Relaxed surfaces of Zr3Sc (Pm-3m)

Miller indices refer to the conventional cell with roughly a = 4.6 Å. A slab's termination, or an adsorbate's site, needn't be the most stable one. Unless it was free, the lattice is the bulk crystal's, which may come from another functional.

A (100) slab (2 Sc and 6 Zr atoms), relaxed in r2SCAN with the first 4 atoms held:
8
Lattice="4.5417 0 0 0 4.5417 0 0 0 21.8126" pbc="T T F"
Zr 2.271 0 9.771
Zr 0 2.271 9.771
Sc 0 0 12.042
Zr 2.271 2.271 12.042
Sc 0 0 7.62
Zr 2.271 2.271 7.773
Zr 2.271 0 14.134
Zr 0 2.271 14.134

A (100) slab (2 Sc and 6 Zr atoms), relaxed in r2SCAN with the first 4 atoms held:
8
Lattice="4.5417 0 0 0 4.5417 0 0 0 21.8126" pbc="T T F"
Sc 0 0 6.37
Zr 2.271 2.271 6.523
Zr 2.271 0 8.521
Zr 0 2.271 8.521
Sc 0 0 11.037
Zr 2.271 2.271 11.081
Zr 2.271 0 13.135
Zr 0 2.271 13.135

A (100) slab (2 Sc and 6 Zr atoms), relaxed in r2SCAN with the first 4 atoms held:
8
Lattice="4.5417 0 0 0 4.5417 0 0 0 21.8126" pbc="T T F"
Zr 2.271 0 6.429
Zr 0 2.271 6.429
Sc 0 0 8.521
Zr 2.271 2.271 8.521
Zr 2.271 0 11.053
Zr 0 2.271 11.053
Zr 2.271 2.271 13.054
Sc 0 0 13.189

A (100) slab with H added as an adsorbate (1 H, 4 Sc and 12 Zr atoms), relaxed in r2SCAN with the first 8 atoms held:
17
Lattice="4.5417 4.5417 0 -4.5417 4.5417 0 0 0 21.8126" pbc="T T F"
Sc 0 0 6.37
Sc 0 4.542 6.37
Zr -2.271 2.271 6.523
Zr 2.271 2.271 6.523
Zr 0 2.271 8.521
Zr -2.271 4.542 8.521
Zr 2.271 4.542 8.521
Zr 0 6.813 8.521
Sc 0 0 11.004
Sc 0 4.542 11.01
Zr -2.271 2.271 11.059
Zr 2.271 2.271 11.059
Zr 0 2.27 13.118
Zr -2.272 4.542 13.118
Zr 2.272 4.542 13.118
Zr 0 6.813 13.118
H 0 0 13.227

A (100) slab with H added as an adsorbate (1 H, 4 Sc and 12 Zr atoms), relaxed in r2SCAN with the first 8 atoms held:
17
Lattice="4.5417 4.5417 0 -4.5417 4.5417 0 0 0 21.8126" pbc="T T F"
Zr 0 2.271 6.429
Zr -2.271 4.542 6.429
Zr 2.271 4.542 6.429
Zr 0 6.813 6.429
Sc 0 0 8.521
Zr -2.271 2.271 8.521
Zr 2.271 2.271 8.521
Sc 0 4.542 8.521
Zr 0 2.271 11.037
Zr 0 6.813 11.039
Zr -2.271 4.542 11.052
Zr 2.271 4.542 11.052
Zr -2.269 6.813 13.062
Zr 2.269 6.813 13.062
H 0 2.271 13.199
Sc 0 4.56 13.177
Sc 0 9.065 13.177
